Relaxed structures: P-6m2 LiPd(10-10) on F-43m AlAs(110)

2 cells of LiPd(10-10) on 1 of AlAs(110), with [0001] along [1-10]; the film is strained by +2.7% and −2.9% in the plane and −0.5% along its normal. The learned potential PET-MAD placed the film on the substrate, for up to three pairs of terminations. DFT then relaxed up to 6 Å on each side of the interface, with the rest of the substrate held and the rest of the film rigid, and the same atoms of each slab alone.

The interface (9 Al, 9 As, 10 Li and 10 Pd atoms), relaxed in r2SCAN+rVV10:
38
Lattice="4.0073 0 0 0 5.6672 0 0 0 43.2" pbc="T T F"
As 2 4.08 7.366
Al 4.004 5.238 8.046
Al 2.004 2.849 9.488
As 4.007 1.425 9.601
As 2.005 4.222 11.565
Al 0.002 5.653 11.605
As 0 1.417 13.587
Al 2.004 2.834 13.587
Al 0 0 15.591
As 2.004 4.25 15.591
As 0 1.417 17.595
Al 2.004 2.834 17.595
Al 0.003 0.006 19.605
As 2.006 4.261 19.585
As 3.998 1.417 21.618
Al 1.987 2.818 21.554
Al 0.099 0.025 23.636
As 2.158 4.161 23.586
Pd 1.728 0 25.517
Pd 1.774 2.702 25.507
Li 3.77 4.125 26.035
Li 3.734 1.407 26.185
Pd 1.716 1.328 27.865
Pd 1.744 4.155 27.867
Li 3.741 5.568 28.531
Li 3.733 2.753 28.565
Pd 1.74 2.731 30.218
Pd 1.742 5.571 30.219
Li 3.744 1.315 30.985
Li 3.744 4.149 30.985
Pd 1.744 1.319 32.584
Pd 1.744 4.152 32.584
Li 3.746 2.736 33.383
Li 3.746 5.57 33.383
Pd 1.742 2.738 34.931
Pd 1.742 5.572 34.931
Li 3.745 1.32 35.889
Li 3.745 4.153 35.889

The strained slab of P-6m2 LiPd(10-10) alone (10 Li and 10 Pd atoms), relaxed in r2SCAN+rVV10:
20
Lattice="4.0073 0 0 0 5.6672 0 0 0 24" pbc="T T F"
Pd 1.724 2.746 6.822
Pd 1.724 5.579 6.821
Li 3.728 1.331 7.242
Li 3.728 4.162 7.242
Pd 1.726 1.329 9.126
Pd 1.726 4.163 9.126
Li 3.73 2.746 9.742
Li 3.73 5.579 9.741
Pd 1.728 2.746 11.455
Pd 1.728 5.58 11.455
Li 3.732 1.327 12.2
Li 3.732 4.161 12.2
Pd 1.732 1.331 13.799
Pd 1.732 4.165 13.799
Li 3.733 2.749 14.599
Li 3.733 5.582 14.599
Pd 1.73 2.75 16.147
Pd 1.73 5.584 16.147
Li 3.732 1.332 17.104
Li 3.732 4.165 17.104
